Relaxed surfaces of CoTe2 (Pa-3)

Miller indices refer to the conventional cell with roughly a = 6.3 Å. A slab's termination, or an adsorbate's site, needn't be the most stable one. Unless it was free, the lattice is the bulk crystal's, which may come from another functional.

A (100) slab (8 Co and 16 Te atoms, net moment 8 μB), relaxed in r2SCAN+rVV10:
24
Lattice="6.3382 0 0 0 6.3382 0 0 0 25.4197" pbc="T T F"
Te 2.32 0.896 7.041
Te 0.849 4.065 7.041
Co 3.097 3.136 8.015
Co 0.072 6.305 8.015
Te 5.522 2.349 8.556
Te 3.986 5.518 8.556
Te 2.342 2.33 10.328
Te 0.827 5.499 10.328
Co 6.337 3.153 11.087
Co 3.171 6.322 11.087
Te 5.514 0.813 11.907
Te 3.993 3.983 11.907
Te 2.345 0.813 13.513
Te 0.824 3.983 13.513
Co 3.168 3.153 14.333
Co 0.001 6.322 14.333
Te 5.511 2.33 15.091
Te 3.996 5.499 15.091
Te 2.352 2.349 16.864
Te 0.817 5.518 16.864
Co 6.266 3.136 17.404
Co 3.242 6.305 17.404
Te 5.489 0.896 18.379
Te 4.019 4.065 18.379

A (100) slab (8 Co and 16 Te atoms, net moment 3.9 μB), relaxed in r2SCAN+rVV10:
24
Lattice="6.3382 0 0 0 6.3382 0 0 0 26.9364" pbc="T T F"
Te 4.165 6.213 7.97
Te 5.194 2.875 8.095
Co 3.256 4.102 9.008
Te 2.006 2.001 9.208
Te 0.998 5.201 9.376
Co 6.278 3.09 10.391
Co 3.233 6.314 10.403
Te 5.548 0.792 11.129
Te 4.082 4.017 11.25
Te 2.376 0.819 12.621
Te 0.851 3.962 12.603
Co 6.336 0.029 13.458
Co 3.167 3.14 13.478
Te 5.545 2.351 14.315
Te 4.02 5.546 14.333
Te 0.913 5.49 15.687
Te 2.379 2.377 15.808
Co 3.109 0.079 16.546
Co 0.064 3.193 16.534
Te 4.167 4.306 17.561
Te 5.175 1.168 17.728
Co 0.087 5.405 17.928
Te 2.025 0.294 18.842
Te 0.996 3.295 18.966

A (210) slab (16 Co and 32 Te atoms, net moment 12 μB), relaxed in r2SCAN+rVV10:
48
Lattice="6.3382 0 0 0 14.1727 0 0 0 25.5981" pbc="T T F"
Te 5.903 10.857 8.055
Te 4.957 0.117 8.192
Te 3.586 3.858 8.205
Te 4.231 7.438 8.212
Te 1.85 13.367 8.334
Co 3.799 11.916 8.691
Co 2.893 1.552 8.794
Te 0.532 2.531 8.849
Te 1.019 6.138 8.836
Co 0.167 8.526 8.807
Te 2.606 9.663 8.957
Co 3.257 5.684 10.02
Co 6.225 12.718 9.956
Te 5.575 5.305 10.995
Te 3.956 1.744 11.058
Te 5.574 8.826 11.124
Te 3.998 12.29 11.083
Co 6.31 2.833 11.341
Co 3.242 9.858 11.453
Te 0.799 0.364 11.583
Te 2.408 7.427 11.746
Te 0.877 11.051 11.72
Te 2.356 3.965 11.787
Co 3.165 0.014 12.756
Co 6.334 7.073 12.842
Te 5.525 3.121 13.811
Te 4.046 10.208 13.878
Te 5.578 13.832 13.852
Te 3.969 6.722 14.015
Co 0.073 11.401 14.146
Co 3.14 4.254 14.257
Te 0.787 5.342 14.54
Te 0.829 8.969 14.515
Te 2.405 12.433 14.474
Te 2.406 1.781 14.604
Co 0.088 1.402 15.578
Co 3.056 8.541 15.642
Te 5.775 11.596 16.641
Te 3.701 4.555 16.749
Te 4.188 0.948 16.762
Co 6.062 5.534 16.804
Co 3.337 12.733 16.791
Co 0.629 9.343 16.907
Te 5.019 7.892 17.264
Te 0.417 3.229 17.394
Te 1.788 6.969 17.406
Te 1.062 13.821 17.386
Te 2.734 10.402 17.543

A (211) slab (32 Co and 64 Te atoms, net moment 20.1 μB), relaxed in r2SCAN+rVV10:
96
Lattice="8.9636 0 0 0 21.9562 0 0 0 24.6102" pbc="T T F"
Te 8.795 21.279 7.6
Te 1.104 2.601 7.748
Te 3.295 4.476 7.801
Te 0.029 10.521 7.845
Te 1.081 13.17 7.817
Te 3.779 16.227 7.883
Te 2.759 19.894 8.004
Te 4.493 1.438 8.244
Co 2.143 0.391 8.368
Te 4.542 12.405 8.373
Te 6.859 15.025 8.42
Te 7.013 17.94 8.378
Co 0.399 18.97 8.409
Te 6.75 4.16 8.458
Te 6.785 6.936 8.537
Co 6.668 0.2 8.632
Co 2.332 11.131 8.757
Co 6.724 11.15 8.8
Te 1.116 5.955 9.025
Co 4.624 18.525 8.966
Te 3.233 8.813 9.052
Te 1.267 16.753 9.105
Co 4.501 3.641 9.794
Co 0.009 3.714 9.794
Co 0.07 14.563 9.775
Co 4.595 14.659 9.791
Te 5.584 20.514 10.184
Te 7.92 1.449 10.364
Te 5.609 9.579 10.425
Te 7.936 12.397 10.566
Te 2.219 0.394 10.92
Te 4.493 5.958 10.941
Te 8.942 8.687 10.918
Te 4.488 16.94 10.913
Co 6.746 18.262 10.937
Te 0.02 19.577 10.86
Co 2.232 7.3 10.994
Te 2.238 3.239 11.061
Co 6.717 7.284 11.072
Te 2.304 14.229 11.115
Co 2.211 18.154 11.061
Te 2.287 11.422 11.215
Te 7.845 16.013 11.567
Te 5.571 2.317 11.673
Te 7.808 5.002 11.675
Te 5.587 13.32 11.795
Co 8.95 0.005 12.189
Co 4.435 21.915 12.175
Co 0.013 10.973 12.421
Co 4.529 11.019 12.435
Te 3.377 19.614 12.815
Te 1.156 5.976 12.935
Te 3.393 8.661 12.938
Te 1.119 16.921 13.043
Te 6.677 21.512 13.395
Co 2.247 3.694 13.538
Te 6.725 7.74 13.55
Co 6.752 14.78 13.55
Te 6.66 18.706 13.495
Co 6.732 3.679 13.616
Te 0.022 2.291 13.692
Te 4.471 5.02 13.67
Te 6.744 10.584 13.69
Te 8.944 13.358 13.75
Co 2.218 14.672 13.673
Te 4.476 15.995 13.697
Te 1.028 20.537 14.045
Te 3.355 1.399 14.185
Te 1.043 9.529 14.246
Te 3.38 12.42 14.427
Co 4.463 7.337 14.816
Co 8.954 7.264 14.816
Co 4.369 18.276 14.819
Co 8.894 18.372 14.836
Te 7.696 16.181 15.505
Te 5.73 2.165 15.559
Te 7.848 5.024 15.586
Co 4.339 14.409 15.645
Co 2.24 21.784 15.81
Co 6.631 21.803 15.853
Co 2.296 10.778 15.978
Te 2.178 4.042 16.073
Te 2.213 6.818 16.152
Co 6.821 10.587 16.242
Co 8.565 13.964 16.201
Te 1.95 14.994 16.232
Te 2.105 17.91 16.191
Te 4.422 20.529 16.237
Te 4.47 9.54 16.366
Te 6.205 13.04 16.606
Te 5.184 16.707 16.727
Te 8.935 0.457 16.765
Te 5.669 6.503 16.809
Te 7.882 19.765 16.793
Te 7.86 8.378 16.862
Te 0.168 11.655 17.01

A (221) slab (20 Co and 40 Te atoms, net moment 18 μB), relaxed in r2SCAN+rVV10 with the first 22 atoms held:
60
Lattice="8.9636 0 0 4.4818 13.4454 0 0 0 24.8237" pbc="T T F"
Te 2.241 6.397 10.529
Te 10.132 9.743 10.575
Te 8.964 1.104 11.035
Te 7.891 4.45 11.08
Co 4.482 11.951 11.355
Co 8.964 11.951 11.355
Te 5.554 6.008 11.631
Te 4.482 9.353 11.676
Te 3.313 0.715 12.136
Te 2.241 4.06 12.182
Co 6.723 8.217 12.412
Co 11.204 8.217 12.412
Te 11.204 12.373 12.642
Te 5.65 2.273 12.687
Te 8.964 7.08 13.148
Te 7.891 10.426 13.193
Co 4.482 4.482 13.468
Co 8.964 4.482 13.468
Te 5.554 11.983 13.744
Te 8.964 1.883 13.789
Te 3.313 6.691 14.249
Te 11.204 10.036 14.294
Te 8.974 9.929 7.037
Te 10.128 7.433 7.389
Te 6.965 2.67 7.778
Te 6.823 5.577 7.903
Te 2.257 0.588 8.345
Co 11.23 9.612 8.346
Te 10.215 3.95 8.411
Co 6.829 9.63 8.398
Co 9.05 1.794 8.668
Te 4.534 8.532 8.807
Te 12.309 11.885 8.903
Co 4.578 5.956 9.326
Co 8.948 6.016 9.308
Te 4.38 3.397 9.416
Te 10.051 13.402 9.508
Te 6.705 11.657 9.965
Te 7.829 8.133 10.144
Co 6.694 2.25 10.315
Co 2.218 2.303 10.332
Co 2.293 0.702 14.516
Co 6.793 0.675 14.507
Te 6.779 4.923 14.621
Te 5.595 8.293 14.693
Te 3.328 3.06 15.362
Co 4.483 10.412 15.491
Co 8.875 10.486 15.516
Te 9.085 13.064 15.485
Te 10.027 4.628 15.936
Te 8.872 7.908 16.043
Co 5.282 4.176 16.379
Co 6.507 6.677 16.434
Te 12.39 12.565 16.407
Te 6.745 2.228 16.505
Co 11.163 6.851 16.474
Te 1.609 0.181 16.874
Te 6.659 10.811 16.916
Te 3.264 9.035 17.373
Te 4.335 6.098 17.706
